Relaxed structures: Fm-3m Au(100) on Fm-3m TaC(100)

5 cells of Au(100) on 4 of TaC(100), with [031] along [011]; the film is strained by −3.1% and −3.1% in the plane and +4.7% along its normal. The learned potential PET-MAD placed the film on the substrate, for up to three pairs of terminations. DFT then relaxed up to 6 Å on each side of the interface, with the rest of the substrate held and the rest of the film rigid, and the same atoms of each slab alone.

The strained slab of Fm-3m Au(100) alone (Au30), relaxed in r2SCAN+rVV10:
30
Lattice="6.3008 0 0 0 6.3008 0 0 0 24" pbc="T T F"
Au 5.336 0.265 6.652
Au 1.556 1.525 6.652
Au 4.076 2.785 6.652
Au 0.296 4.045 6.652
Au 2.816 5.305 6.652
Au 3.445 0.895 8.785
Au 5.965 2.155 8.785
Au 2.185 3.415 8.785
Au 4.705 4.675 8.786
Au 0.925 5.935 8.785
Au 5.334 0.264 10.929
Au 1.553 1.524 10.928
Au 4.074 2.784 10.929
Au 0.293 4.045 10.929
Au 2.814 5.305 10.929
Au 3.443 0.893 13.072
Au 5.963 2.153 13.072
Au 2.183 3.413 13.072
Au 4.703 4.674 13.072
Au 0.923 5.934 13.072
Au 5.33 0.258 15.239
Au 1.549 1.518 15.239
Au 4.069 2.778 15.239
Au 0.289 4.038 15.239
Au 2.809 5.298 15.239
Au 3.44 0.889 17.403
Au 5.96 2.149 17.403
Au 2.18 3.409 17.403
Au 4.7 4.669 17.403
Au 0.92 5.929 17.403
